Relaxed point defects in PbCaBi4Nb4O18 (Cm)

Each is one defect in a periodic cell, named by the atoms that it adds and removes. Nearby atoms may have rearranged, and its site needn't be the most stable one. Unless it was free, the lattice is the bulk crystal's, which may come from another functional.

Ca in place of one Bi atom (Bi15Ca5Nb16O72Pb4, charge -1), loosely relaxed in r2SCAN:
112
Lattice="-11.0685 0 -0.1305 -5.4998 0 11.0956 -2.7499 12.4864 5.5478" pbc="T T T"
O -7.122 1.626 1.343
O -1.586 1.599 1.402
O -11.442 3.913 2.465
O -5.847 3.934 2.525
Nb -10.973 2.095 2.605
Nb -5.433 2.109 2.667
Ca -8.201 -0.001 2.832
Bi -8.056 5.054 2.999
Bi -2.5 4.988 3.113
O -9.392 2.168 3.653
O -3.852 2.165 3.714
O -12.268 1.629 3.971
O -6.736 1.639 4.035
O -12.282 6.245 4.217
O -9.506 6.231 4.287
O -3.99 6.218 4.308
O -6.758 6.281 4.312
O -13.327 3.915 5.199
O -7.789 3.92 5.313
O -10.559 8.561 5.293
O -5.023 8.561 5.333
Nb -13.768 2.091 5.382
Nb -8.229 2.106 5.443
Nb -10.993 10.375 5.414
Nb -5.47 10.38 5.475
Pb -13.748 12.481 5.462
Pb -8.212 12.483 5.532
Bi -11.122 5.003 5.818
Bi -13.897 7.479 5.755
Bi -8.352 7.482 5.847
Bi -5.599 5.006 5.865
O -9.917 2.232 6.39
O -7.152 10.244 6.428
O -12.687 10.251 6.356
O -4.385 2.236 6.455
O -12.641 1.613 6.857
O -7.106 1.594 6.915
O -9.875 10.884 6.89
O -4.34 10.879 6.946
O -12.432 6.286 7.005
O -9.667 6.207 7.053
O -4.131 6.213 7.088
O -6.904 6.267 7.083
O -13.325 12.479 7.899
O -11.374 3.937 8.02
O -14.161 8.548 7.987
O -7.801 12.477 7.974
O -5.87 3.93 8.08
O -8.624 8.551 8.063
Nb -13.72 10.386 8.14
Nb -10.948 2.102 8.181
Nb -5.42 2.099 8.243
Nb -8.185 10.384 8.218
Ca -13.717 0.001 8.349
Ca -5.425 12.482 8.441
Bi -13.571 5.022 8.619
Bi -10.798 7.499 8.6
Bi -8.02 4.993 8.657
Bi -5.234 7.488 8.689
O -14.913 2.184 9.164
O -9.371 2.171 9.229
O -12.148 10.294 9.195
O -6.609 10.305 9.274
O -12.251 1.658 9.55
O -15.02 10.852 9.502
O -6.718 1.643 9.61
O -9.491 10.83 9.582
O -15.08 6.198 9.761
O -9.509 6.234 9.84
O -12.281 6.315 9.814
O -6.751 6.275 9.889
O -14.083 0.02 10.699
O -15.995 8.584 10.747
O -11.323 12.467 10.73
O -13.328 3.937 10.795
O -10.54 8.56 10.822
O -5.783 12.485 10.794
O -7.79 3.916 10.854
Nb -16.502 10.381 10.929
Nb -13.752 2.096 10.966
Nb -8.216 2.095 11.027
Nb -10.991 10.383 10.998
Pb -13.727 12.484 11.057
Pb -8.195 12.478 11.112
Bi -16.575 5.025 11.333
Bi -11.13 5.052 11.391
Ca -13.861 7.526 11.36
Bi -8.322 7.484 11.405
O -15.432 2.249 11.915
O -12.69 10.187 11.92
O -9.896 2.221 11.978
O -7.115 10.23 12.009
O -15.388 10.883 12.411
O -9.861 10.862 12.47
O -9.628 6.219 12.61
O -6.876 6.282 12.647
O -15.208 6.129 12.655
O -12.353 6.312 12.653
O -13.312 12.484 13.483
O -7.777 12.483 13.546
O -14.156 8.545 13.601
O -8.591 8.548 13.634
Nb -13.714 10.353 13.726
Nb -8.162 10.374 13.796
Ca -10.943 12.48 13.956
Bi -16.288 7.447 14.074
Bi -10.795 7.472 14.154
O -17.658 10.319 14.724
O -12.127 10.301 14.774
O -15.006 10.837 15.1
O -9.467 10.831 15.159
O -11.304 12.482 16.3

Nb in place of one O atom (Bi16Ca4Nb17O71Pb4, charge +1), loosely relaxed in r2SCAN:
112
Lattice="-11.0685 0 -0.1305 -5.4998 0 11.0956 -2.7499 12.4864 5.5478" pbc="T T T"
O -1.581 1.588 1.418
O -7.116 1.698 1.379
O -5.103 0.004 2.43
O -11.395 3.943 2.538
O -5.896 3.977 2.525
Nb -10.976 2.104 2.596
Nb -5.409 2.183 2.65
Ca -2.66 0.001 2.909
Bi -8.204 5.156 3.057
Bi -2.462 5.101 3.153
O -9.416 2.162 3.668
O -3.855 2.228 3.745
O -12.253 1.615 3.98
O -6.724 1.659 4.051
O -12.342 6.603 4.079
O -9.614 6.487 4.166
O -6.802 6.293 4.273
O -4.061 6.253 4.34
O -3.016 0.051 5.273
O -13.075 3.87 5.28
O -5.17 8.588 5.341
Nb -13.779 2.039 5.423
Nb -8.147 2.07 5.395
O -7.924 3.929 5.358
Nb -10.942 9.87 5.418
Nb -5.471 10.479 5.493
Pb -13.597 12.393 5.472
Nb -11.09 7.11 5.604
Pb -8.392 12.391 5.592
Bi -10.939 4.205 5.735
Bi -5.672 5.042 5.835
Bi -3.118 7.689 5.912
Bi -8.206 7.854 5.964
O -9.945 2.179 6.344
O -12.685 10.16 6.39
O -4.371 2.282 6.48
O -7.157 10.265 6.452
O -12.65 1.578 6.893
O -7.107 1.569 6.915
O -9.666 6.414 6.911
O -12.409 6.579 6.938
O -9.851 10.674 6.893
O -4.334 10.892 6.95
O -4.196 6.224 7.09
O -6.882 6.27 7.153
O -11.332 3.899 7.832
O -13.29 12.447 7.924
O -10.591 0 8.003
O -14.297 8.569 7.994
O -5.94 3.899 8.131
Nb -13.673 10.359 8.138
Nb -10.926 1.99 8.237
O -8.453 8.534 8.176
Nb -5.415 2.09 8.287
Nb -8.177 10.437 8.262
Ca -10.916 12.424 8.308
Bi -8.002 4.945 8.647
Bi -13.512 5.047 8.57
Bi -5.339 7.449 8.644
Bi -10.703 7.647 8.793
O -14.905 2.234 9.164
O -9.334 2.184 9.209
O -12.135 10.193 9.225
O -6.578 10.405 9.306
O -15.005 10.846 9.539
O -6.702 1.566 9.64
O -12.196 1.752 9.594
O -9.486 10.812 9.611
O -15.042 6.197 9.732
O -12.219 6.295 9.784
O -9.475 6.223 9.888
O -6.72 6.199 9.903
O -13.996 0.149 10.709
O -13.317 3.982 10.657
O -11.324 12.44 10.682
O -8.634 0.001 10.759
O -7.759 3.872 10.79
O -16.078 8.549 10.814
O -10.521 8.569 10.908
Nb -16.478 10.368 10.917
Nb -13.766 2.121 11.002
Nb -8.193 2.061 11.041
Nb -10.981 10.429 11.04
Pb -13.749 12.474 10.989
Pb -8.174 12.471 11.148
Bi -16.59 4.976 11.313
Bi -13.86 7.494 11.278
Bi -11.112 4.998 11.412
Bi -8.301 7.455 11.433
O -15.449 2.294 11.921
O -9.884 2.252 12
O -12.661 10.278 11.956
O -7.101 10.271 12.037
O -15.392 10.884 12.431
O -15.142 6.224 12.496
O -9.844 10.903 12.497
O -6.917 6.185 12.598
O -12.42 6.302 12.576
O -9.641 6.195 12.659
O -14.104 8.539 13.471
O -8.636 8.556 13.633
O -7.746 12.483 13.574
Nb -13.691 10.378 13.733
Nb -8.155 10.366 13.809
Bi -16.322 7.922 13.9
Ca -16.478 12.431 13.962
Ca -10.906 12.482 13.98
Bi -10.835 7.485 14.136
O -17.665 10.251 14.771
O -12.122 10.317 14.767
O -15.015 10.591 15.142
O -9.461 10.836 15.19

Nb in place of one O atom (Bi16Ca4Nb17O71Pb4, charge +3), loosely relaxed in r2SCAN:
112
Lattice="-11.0685 0 -0.1305 -5.4998 0 11.0956 -2.7499 12.4864 5.5478" pbc="T T T"
Pb -11.035 0.014 -0.08
Pb -5.511 -0.001 0.031
O -7.148 1.619 1.301
O -1.56 1.602 1.386
O -5.129 0.012 2.407
O -5.97 3.947 2.52
Nb -10.959 2.092 2.589
O -11.344 3.937 2.564
Nb -5.458 2.142 2.653
Ca -2.703 0.013 2.885
Bi -8.166 5.14 3.074
Bi -2.496 5.112 3.116
O -9.409 2.083 3.688
O -3.897 2.198 3.736
O -12.284 1.592 3.933
O -6.741 1.608 4.027
O -12.335 6.562 4.107
O -6.758 6.291 4.311
O -4.071 6.26 4.316
O -9.458 6.475 4.357
O -13.248 3.909 5.215
O -3.029 0.024 5.274
O -7.846 3.905 5.303
Nb -8.15 2.069 5.425
Nb -11.054 10.443 5.413
Pb -10.995 0.003 5.472
Nb -2.747 2.02 5.506
Bi -11.088 4.037 5.495
O -5.251 8.545 5.466
Nb -5.497 10.47 5.498
Nb -11.028 6.849 5.693
Bi -5.544 4.968 5.828
Bi -7.899 7.62 5.824
Bi -3.165 7.725 5.87
O -12.687 10.092 6.335
O -7.181 10.315 6.427
O -9.789 2.045 6.486
O -4.359 2.256 6.496
O -12.623 1.589 6.819
O -7.031 1.558 6.899
O -9.88 10.586 6.892
O -4.342 10.919 6.936
O -6.832 6.241 7.049
O -12.43 6.629 6.997
O -9.623 6.572 6.971
O -4.118 6.198 7.1
O -11.352 3.866 7.692
O -14.312 8.598 7.929
O -13.28 12.4 7.887
O -10.645 0.008 8.033
O -5.881 3.91 8.111
Nb -10.959 2.041 8.219
O -8.333 8.498 8.228
Nb -13.708 10.395 8.18
Ca -13.745 -0.001 8.324
Nb -5.438 2.081 8.266
Nb -8.148 10.358 8.261
Ca -8.206 0.029 8.397
Ca -10.902 12.453 8.351
Bi -13.521 5.194 8.455
Bi -7.974 4.956 8.71
Bi -5.293 7.526 8.708
Bi -10.678 7.686 8.9
O -14.934 2.09 9.221
O -12.142 10.165 9.222
O -9.417 2.23 9.276
O -6.536 10.429 9.268
O -14.985 10.848 9.549
O -6.755 1.603 9.605
O -12.303 1.726 9.564
O -9.485 10.758 9.589
O -14.998 6.255 9.738
O -12.202 6.315 9.797
O -9.452 6.213 9.915
O -6.678 6.219 9.888
O -16.09 8.555 10.736
O -11.287 12.408 10.693
O -8.596 0.021 10.756
O -7.762 3.912 10.781
Nb -13.755 2.232 10.949
O -13.389 4.027 10.87
Nb -16.516 10.381 10.933
Nb -8.219 2.111 11.039
O -10.517 8.554 10.969
Nb -10.998 10.43 11.039
Pb -8.217 12.446 11.109
Bi -16.542 5.033 11.354
Bi -11.103 5.024 11.428
Bi -13.884 7.531 11.38
Bi -8.255 7.484 11.43
O -15.44 2.208 11.92
O -9.889 2.266 12.006
O -7.132 10.236 11.999
O -12.671 10.273 11.96
O -15.405 10.869 12.422
O -9.859 10.897 12.509
O -6.917 6.198 12.595
O -15.163 6.262 12.567
O -12.394 6.33 12.627
O -9.643 6.209 12.653
O -14.141 8.559 13.543
O -8.64 8.542 13.611
O -7.779 12.456 13.57
Nb -13.683 10.403 13.749
Nb -8.206 10.382 13.784
Bi -10.807 7.501 14.063
Bi -16.388 8.052 14.078
O -17.637 10.242 14.651
O -12.092 10.331 14.763
O -14.982 10.64 15.148
O -9.452 10.772 15.218
O -16.797 12.339 16.274

Nb in place of one O atom (Bi16Ca4Nb17O71Pb4, charge +5), loosely relaxed in r2SCAN:
112
Lattice="-11.0685 0 -0.1305 -5.4998 0 11.0956 -2.7499 12.4864 5.5478" pbc="T T T"
Pb -11.094 0.026 -0.057
O -7.151 1.607 1.317
O -1.581 1.61 1.401
O -5.099 0.03 2.418
O -6.04 3.948 2.542
Nb -10.966 2.115 2.602
O -11.372 3.949 2.562
Nb -5.459 2.123 2.66
Ca -2.672 0 2.912
Bi -8.004 5.073 3.038
Bi -2.485 5.085 3.133
O -9.425 2.123 3.713
O -3.908 2.243 3.738
O -12.276 1.63 3.969
O -6.743 1.611 4.044
O -12.31 6.53 4.107
O -9.648 6.761 4.176
O -4.062 6.245 4.326
O -6.792 6.311 4.334
O -13.242 3.922 5.208
O -3.029 0.046 5.29
O -7.853 3.916 5.298
Nb -8.14 2.067 5.435
Nb -11.065 10.568 5.427
Nb -2.766 2.025 5.514
Bi -11.073 3.951 5.543
O -5.25 8.53 5.475
Nb -5.497 10.463 5.505
Nb -11.056 6.846 5.59
Pb -8.25 12.477 5.578
Bi -5.554 4.989 5.849
Bi -7.886 7.71 5.907
Bi -3.143 7.748 5.886
O -12.674 10.138 6.381
O -7.189 10.309 6.446
O -9.833 2.066 6.466
O -4.374 2.254 6.519
O -12.626 1.641 6.825
O -9.607 6.546 6.829
O -7.059 1.565 6.929
O -9.896 10.683 6.922
O -12.408 6.571 6.957
O -4.355 10.903 6.952
O -4.121 6.218 7.108
O -6.803 6.298 7.098
O -11.339 3.882 7.717
O -14.292 8.583 7.93
O -13.323 12.407 7.936
O -10.687 0 8.079
O -5.893 3.921 8.13
Nb -10.961 2.025 8.243
O -8.383 8.517 8.176
Nb -13.694 10.389 8.193
Ca -13.748 0.066 8.288
Nb -5.442 2.089 8.292
Nb -8.153 10.392 8.281
Bi -13.495 5.174 8.389
Ca -10.927 12.468 8.383
Bi -7.989 4.945 8.685
Bi -5.283 7.492 8.679
Bi -10.675 7.697 8.843
O -14.943 2.135 9.243
O -12.149 10.157 9.245
O -9.415 2.236 9.283
O -6.566 10.407 9.325
O -6.764 1.612 9.63
O -12.314 1.761 9.58
O -15.006 10.79 9.582
O -9.485 10.775 9.605
O -14.989 6.227 9.71
O -12.191 6.289 9.771
O -9.455 6.224 9.871
O -6.684 6.202 9.88
O -11.292 12.414 10.716
O -8.604 0.021 10.775
O -7.761 3.93 10.798
O -13.373 4.055 10.942
O -16.09 8.519 10.95
O -10.516 8.54 10.923
Nb -13.752 2.264 10.981
Nb -16.494 10.36 10.962
Pb -13.75 12.482 11.028
Nb -8.231 2.119 11.05
Nb -10.984 10.436 11.066
Bi -16.565 4.967 11.231
Bi -13.755 7.5 11.229
Pb -8.209 12.427 11.162
Bi -11.067 5.006 11.382
Bi -8.293 7.494 11.411
O -15.447 2.207 11.934
O -9.91 2.298 12.012
O -12.654 10.313 11.987
O -7.112 10.252 12.058
O -15.126 6.234 12.44
O -15.415 10.912 12.459
O -9.846 10.865 12.525
O -9.602 6.188 12.637
O -12.363 6.312 12.59
O -6.799 6.256 12.602
O -14.115 8.538 13.369
Bi -16.296 7.707 13.529
O -8.62 8.525 13.616
O -7.777 12.449 13.622
Nb -13.726 10.352 13.747
Nb -8.158 10.356 13.84
Ca -10.959 12.478 13.958
Bi -10.771 7.501 14.08
O -17.659 10.175 14.771
O -12.151 10.299 14.79
O -15.022 10.46 15.205
O -9.481 10.761 15.224
O -16.798 12.405 16.275

Nb in place of one O atom (Bi16Ca4Nb17O71Pb4, charge +7), loosely relaxed in r2SCAN:
112
Lattice="-11.0685 0 -0.1305 -5.4998 0 11.0956 -2.7499 12.4864 5.5478" pbc="T T T"
Pb -11.019 0.002 -0.088
Pb -5.464 0.042 0.034
O -7.111 1.616 1.314
O -1.529 1.562 1.405
O -5.047 0.058 2.503
O -6.01 3.936 2.491
Nb -10.989 2.147 2.577
O -11.329 3.953 2.589
Nb -5.381 2.082 2.687
Bi -7.912 4.9 2.951
Bi -2.425 5.105 3.194
O -9.428 2.017 3.648
O -3.856 2.335 3.75
O -12.27 1.558 3.919
O -6.735 1.665 4.041
O -11.98 6.545 4.128
O -4.075 6.174 4.31
O -6.895 6.285 4.259
O -10.135 8.622 4.752
O -3.022 0.035 5.243
O -13.067 3.884 5.224
O -7.895 3.909 5.247
Nb -10.841 10.486 5.311
Nb -13.768 2.05 5.39
Nb -8.182 2.057 5.387
Pb -11.002 0.026 5.466
O -5.372 8.469 5.462
Nb -5.485 10.469 5.499
Nb -11.37 7.418 5.71
Bi -10.959 4.244 5.813
Bi -5.693 4.882 5.937
Bi -7.904 7.725 5.882
Bi -3.379 7.665 5.903
O -9.97 2.268 6.341
O -9.793 6.491 6.316
O -12.08 9.228 6.312
O -4.347 2.263 6.491
O -7.156 10.324 6.465
O -12.62 1.608 6.847
O -7.142 1.587 6.896
O -12.462 6.37 6.933
O -4.247 10.741 6.906
O -9.781 10.828 6.862
O -6.933 6.254 7.124
O -4.247 6.147 7.17
O -13.216 12.132 7.809
O -10.505 0.081 7.928
O -11.363 3.921 7.878
O -14.319 8.486 7.893
O -5.115 0.002 8.031
O -5.936 3.895 8.061
O -8.474 8.508 8.067
Ca -13.782 0.035 8.324
Nb -10.94 1.989 8.253
Nb -5.417 2.045 8.272
Nb -13.719 10.272 8.27
Nb -8.159 10.367 8.261
Ca -10.913 12.476 8.298
Ca -5.389 12.441 8.427
Bi -13.537 5.099 8.502
Bi -7.987 4.857 8.75
Bi -5.343 7.44 8.725
Bi -10.758 7.685 8.939
O -14.937 2.132 9.218
O -9.395 2.22 9.304
O -12.133 9.94 9.252
O -6.558 10.348 9.302
O -6.744 1.643 9.626
O -12.297 1.688 9.566
O -14.967 10.698 9.599
O -9.501 10.749 9.573
O -15.029 6.235 9.815
O -12.253 6.292 9.814
O -6.693 6.145 9.914
O -9.477 6.188 9.869
O -11.301 12.394 10.684
O -7.725 3.92 10.859
O -13.384 3.989 10.909
O -10.519 8.499 10.931
Nb -13.742 2.177 10.984
Nb -16.544 10.409 10.973
Nb -10.983 10.446 11.036
Nb -8.186 2.104 11.062
O -16.166 8.523 11.099
Pb -8.21 12.467 11.128
Bi -16.521 4.992 11.299
Bi -13.761 7.482 11.295
Bi -11.034 4.927 11.363
Bi -8.316 7.448 11.417
O -15.45 2.127 11.925
O -12.668 10.299 11.941
O -9.855 2.3 12.034
O -7.128 10.295 12.063
O -15.405 10.937 12.415
O -9.853 10.823 12.501
O -9.586 6.108 12.635
O -15.138 6.278 12.589
O -12.348 6.252 12.562
O -6.798 6.277 12.641
Bi -16.393 7.867 13.399
O -14.156 8.585 13.479
O -8.552 8.482 13.62
Nb -13.678 10.389 13.688
Nb -8.197 10.322 13.828
Ca -10.888 12.474 13.973
Bi -10.815 7.404 14.06
O -17.705 10.318 14.777
O -12.169 10.318 14.799
O -14.971 11.007 15.037
O -9.521 10.699 15.189
O -16.845 12.369 16.337
O -11.273 12.475 16.366

Nb in place of one O atom (Bi16Ca4Nb17O71Pb4, charge -1), loosely relaxed in r2SCAN:
112
Lattice="-11.0685 0 -0.1305 -5.4998 0 11.0956 -2.7499 12.4864 5.5478" pbc="T T T"
O -1.593 1.597 1.427
O -7.133 1.67 1.384
O -10.53 0.015 2.376
O -5.073 0.054 2.438
O -11.415 3.937 2.492
O -5.935 3.951 2.487
Nb -10.96 2.078 2.602
Nb -5.401 2.147 2.661
Bi -8.211 5.133 3.074
Bi -2.471 5.064 3.141
O -9.405 2.214 3.668
O -3.846 2.272 3.742
O -12.235 1.625 3.99
O -6.706 1.667 4.068
O -12.349 6.576 4.06
O -9.598 6.48 4.188
O -4.059 6.246 4.321
O -6.803 6.282 4.268
O -8.569 0.005 5.149
O -3.003 0.079 5.272
O -13.078 3.881 5.257
O -5.16 8.57 5.329
Nb -10.938 9.88 5.349
Nb -13.781 2.031 5.43
Nb -8.148 2.051 5.418
O -7.904 3.93 5.353
Nb -5.471 10.466 5.408
Pb -13.632 12.37 5.441
Nb -11.112 7.091 5.604
Pb -8.372 12.363 5.558
Bi -10.953 4.207 5.701
Bi -5.696 5.006 5.848
Bi -3.14 7.67 5.887
Bi -8.242 7.852 5.946
O -9.929 2.178 6.356
O -4.365 2.312 6.476
O -12.554 10.166 6.49
O -7.049 10.281 6.579
O -12.654 1.592 6.908
O -7.1 1.572 6.931
O -9.67 6.424 6.923
O -12.419 6.578 6.944
O -9.813 10.711 6.889
O -4.268 10.909 6.931
O -4.197 6.212 7.076
O -6.888 6.26 7.148
O -11.334 3.91 7.806
O -10.583 0.033 8.025
O -14.295 8.56 7.989
O -4.975 0.044 8.059
O -5.954 3.897 8.089
Nb -13.735 10.369 8.078
Nb -10.92 1.997 8.239
O -8.483 8.53 8.203
Nb -8.209 10.429 8.205
Nb -5.394 2.076 8.294
Ca -10.932 12.393 8.3
Ca -5.41 12.446 8.43
Bi -13.515 5.01 8.587
Bi -5.345 7.43 8.634
Bi -7.993 4.915 8.651
Bi -10.711 7.619 8.788
O -9.325 2.225 9.205
O -14.894 2.311 9.164
O -12.207 10.264 9.314
O -6.649 10.426 9.403
O -15.008 10.89 9.546
O -6.684 1.58 9.65
O -12.177 1.771 9.612
O -9.483 10.892 9.618
O -15.04 6.186 9.715
O -12.228 6.277 9.784
O -9.472 6.21 9.877
O -6.72 6.193 9.894
O -14.02 0.172 10.669
O -13.306 3.985 10.673
O -8.62 0.041 10.764
O -7.741 3.874 10.774
O -16.071 8.526 10.78
Nb -16.474 10.353 10.848
O -10.501 8.558 10.889
Nb -10.973 10.418 10.944
Nb -13.767 2.105 11.004
Nb -8.204 2.054 11.047
Pb -13.746 12.442 10.994
Pb -8.183 12.428 11.14
Bi -16.606 4.936 11.337
Bi -13.89 7.465 11.281
Bi -11.14 4.95 11.433
Bi -8.309 7.429 11.41
O -15.449 2.315 11.914
O -9.887 2.298 11.993
O -12.527 10.3 12.102
O -6.991 10.301 12.157
O -15.323 10.885 12.417
O -15.15 6.194 12.492
O -9.773 10.918 12.469
O -9.661 6.183 12.647
O -6.95 6.151 12.581
O -12.43 6.288 12.579
O -14.122 8.521 13.485
O -8.656 8.528 13.633
Nb -8.205 10.349 13.747
Nb -13.732 10.371 13.674
Bi -16.356 7.959 13.933
Ca -16.478 12.357 13.933
Ca -10.912 12.447 13.947
Bi -10.846 7.465 14.116
O -17.727 10.223 14.838
O -12.211 10.356 14.891
O -15.039 10.672 15.163
O -9.466 10.876 15.193

Nb in place of one O atom (Bi16Ca4Nb17O71Pb4, charge +2, atomic moments summing to 0.8 μB), loosely relaxed in r2SCAN:
112
Lattice="-11.0685 0 -0.1305 -5.4998 0 11.0956 -2.7499 12.4864 5.5478" pbc="T T T"
O -1.588 1.599 1.416
O -7.122 1.696 1.375
O -5.11 0.004 2.433
O -11.386 3.949 2.541
O -5.923 3.978 2.547
Nb -10.98 2.104 2.595
Nb -5.417 2.183 2.648
Ca -2.675 0.001 2.901
Bi -8.192 5.167 3.07
Bi -2.444 5.099 3.153
O -9.423 2.164 3.668
O -3.865 2.231 3.744
O -12.258 1.622 3.978
O -6.733 1.658 4.05
O -12.334 6.612 4.079
O -9.6 6.549 4.174
O -4.069 6.233 4.346
O -6.817 6.316 4.326
O -3.022 0.049 5.271
O -13.093 3.873 5.282
O -7.925 3.933 5.347
Nb -13.791 2.031 5.419
Nb -8.149 2.076 5.387
O -5.202 8.564 5.38
Nb -10.981 9.958 5.404
Nb -5.47 10.473 5.494
Pb -13.623 12.411 5.469
Nb -11.032 7.113 5.587
Pb -8.382 12.389 5.598
Bi -10.971 4.153 5.741
Bi -5.614 5.004 5.846
Bi -3.113 7.662 5.92
Bi -7.995 7.752 5.986
O -9.968 2.189 6.332
O -12.697 10.165 6.372
O -4.382 2.287 6.472
O -7.152 10.271 6.452
O -12.656 1.582 6.887
O -7.121 1.575 6.912
O -9.64 6.471 6.866
O -12.371 6.583 6.897
O -9.846 10.663 6.878
O -4.335 10.894 6.948
O -4.178 6.199 7.109
O -6.858 6.282 7.118
O -11.34 3.899 7.837
O -13.295 12.441 7.921
O -10.589 0.005 7.995
O -5.022 0.003 8.013
O -14.285 8.566 7.984
O -5.933 3.91 8.105
Nb -13.685 10.371 8.147
Nb -10.937 1.98 8.242
O -8.403 8.513 8.18
Nb -5.424 2.086 8.279
Nb -8.176 10.416 8.257
Ca -10.915 12.422 8.302
Bi -13.503 5.035 8.593
Bi -7.99 4.916 8.701
Bi -5.291 7.467 8.689
Bi -10.695 7.652 8.809
O -14.916 2.209 9.164
O -9.345 2.191 9.21
O -12.137 10.187 9.217
O -6.574 10.411 9.301
O -15.005 10.842 9.537
O -6.714 1.583 9.633
O -12.214 1.737 9.588
O -9.493 10.793 9.599
O -15.022 6.199 9.757
O -12.208 6.296 9.789
O -9.472 6.211 9.891
O -6.702 6.195 9.898
O -14.004 0.115 10.726
O -13.327 3.97 10.663
O -11.327 12.438 10.678
O -8.63 0.007 10.763
O -7.768 3.878 10.777
O -16.072 8.55 10.8
O -10.528 8.563 10.91
Nb -16.491 10.374 10.918
Nb -13.771 2.108 10.999
Nb -8.205 2.058 11.042
Nb -10.992 10.43 11.035
Pb -13.754 12.477 10.989
Pb -8.192 12.469 11.129
Bi -16.571 4.982 11.324
Bi -13.847 7.508 11.303
Bi -11.11 5 11.425
Bi -8.301 7.456 11.428
O -15.456 2.281 11.918
O -9.892 2.267 12.001
O -12.667 10.277 11.954
O -7.11 10.262 12.031
O -15.403 10.887 12.427
O -15.151 6.243 12.514
O -9.85 10.9 12.491
O -6.907 6.195 12.598
O -12.418 6.305 12.603
O -9.639 6.196 12.66
O -14.123 8.548 13.463
O -8.642 8.551 13.636
Nb -13.696 10.38 13.735
Nb -8.177 10.371 13.796
Bi -16.358 7.935 13.873
Ca -16.499 12.436 13.957
Ca -10.911 12.483 13.976
Bi -10.815 7.487 14.137
O -17.677 10.285 14.748
O -12.128 10.314 14.769
O -15.018 10.604 15.14
O -9.472 10.823 15.191

Nb in place of one O atom (Bi16Ca4Nb17O71Pb4, charge +4, atomic moments summing to 0.8 μB), loosely relaxed in r2SCAN:
112
Lattice="-11.0685 0 -0.1305 -5.4998 0 11.0956 -2.7499 12.4864 5.5478" pbc="T T T"
Pb -11.043 0.014 -0.073
O -7.143 1.61 1.313
O -1.57 1.606 1.391
O -5.11 0.011 2.415
O -6.009 3.951 2.534
Nb -10.969 2.105 2.595
O -11.361 3.944 2.574
Nb -5.46 2.136 2.653
Ca -2.688 0.005 2.899
Bi -8.069 5.103 3.076
Bi -2.491 5.108 3.147
O -9.419 2.096 3.696
O -3.903 2.219 3.731
O -12.288 1.6 3.944
O -6.738 1.612 4.035
O -12.326 6.552 4.134
O -9.608 6.636 4.184
O -6.791 6.312 4.337
O -4.073 6.252 4.33
O -13.256 3.918 5.196
O -3.039 0.031 5.279
O -7.876 3.922 5.283
Nb -8.148 2.07 5.424
Nb -11.068 10.478 5.444
Pb -11 0.001 5.481
Nb -2.758 2.018 5.509
Bi -11.083 3.976 5.508
O -5.252 8.537 5.467
Nb -5.494 10.476 5.497
Pb -8.271 12.471 5.57
Nb -11.064 6.848 5.664
Bi -5.555 4.995 5.858
Bi -7.891 7.715 5.906
Bi -3.154 7.744 5.893
O -12.701 10.113 6.367
O -7.187 10.303 6.433
O -9.8 2.054 6.479
O -4.368 2.259 6.505
O -12.628 1.613 6.82
O -7.043 1.571 6.908
O -9.601 6.54 6.859
O -9.89 10.642 6.92
O -4.354 10.908 6.948
O -12.422 6.592 6.99
O -4.123 6.212 7.114
O -6.816 6.294 7.093
O -11.351 3.871 7.699
O -14.308 8.589 7.944
O -13.3 12.4 7.912
O -10.662 0.004 8.058
O -5.888 3.922 8.126
Nb -10.954 2.032 8.231
O -8.365 8.507 8.174
Nb -13.702 10.396 8.195
Ca -13.75 0.023 8.326
Nb -5.442 2.087 8.276
Nb -8.147 10.388 8.275
Ca -8.204 0.011 8.403
Bi -13.504 5.171 8.436
Ca -10.915 12.459 8.363
Bi -7.985 4.958 8.698
Bi -5.282 7.516 8.711
Bi -10.672 7.701 8.875
O -14.938 2.121 9.225
O -12.146 10.155 9.233
O -9.409 2.241 9.278
O -6.548 10.402 9.3
O -6.758 1.61 9.619
O -12.298 1.748 9.571
O -14.998 10.824 9.571
O -9.479 10.756 9.602
O -14.993 6.233 9.732
O -12.193 6.299 9.788
O -9.452 6.226 9.888
O -6.681 6.209 9.896
O -11.286 12.412 10.698
O -8.606 0.022 10.765
O -7.754 3.928 10.804
O -13.373 4.024 10.884
O -16.077 8.536 10.861
O -10.518 8.541 10.942
Nb -8.223 2.115 11.044
Nb -13.754 2.227 10.964
Nb -16.502 10.373 10.955
Nb -10.993 10.441 11.061
Pb -8.218 12.439 11.14
Bi -16.566 4.994 11.267
Bi -13.782 7.531 11.274
Bi -11.087 5.008 11.411
Bi -8.287 7.508 11.445
O -15.444 2.205 11.928
O -9.898 2.283 12.008
O -7.121 10.235 12.034
O -12.663 10.298 11.966
O -15.41 10.906 12.441
O -15.142 6.262 12.473
O -9.858 10.882 12.519
O -9.615 6.197 12.649
O -12.382 6.319 12.606
O -6.81 6.268 12.629
O -14.126 8.547 13.407
O -8.636 8.53 13.611
O -7.784 12.457 13.592
Bi -16.287 7.726 13.681
Nb -13.715 10.381 13.757
Nb -8.167 10.371 13.823
Bi -10.788 7.511 14.085
O -17.666 10.233 14.728
O -12.124 10.309 14.774
O -14.99 10.542 15.18
O -9.471 10.767 15.223
O -16.782 12.378 16.256
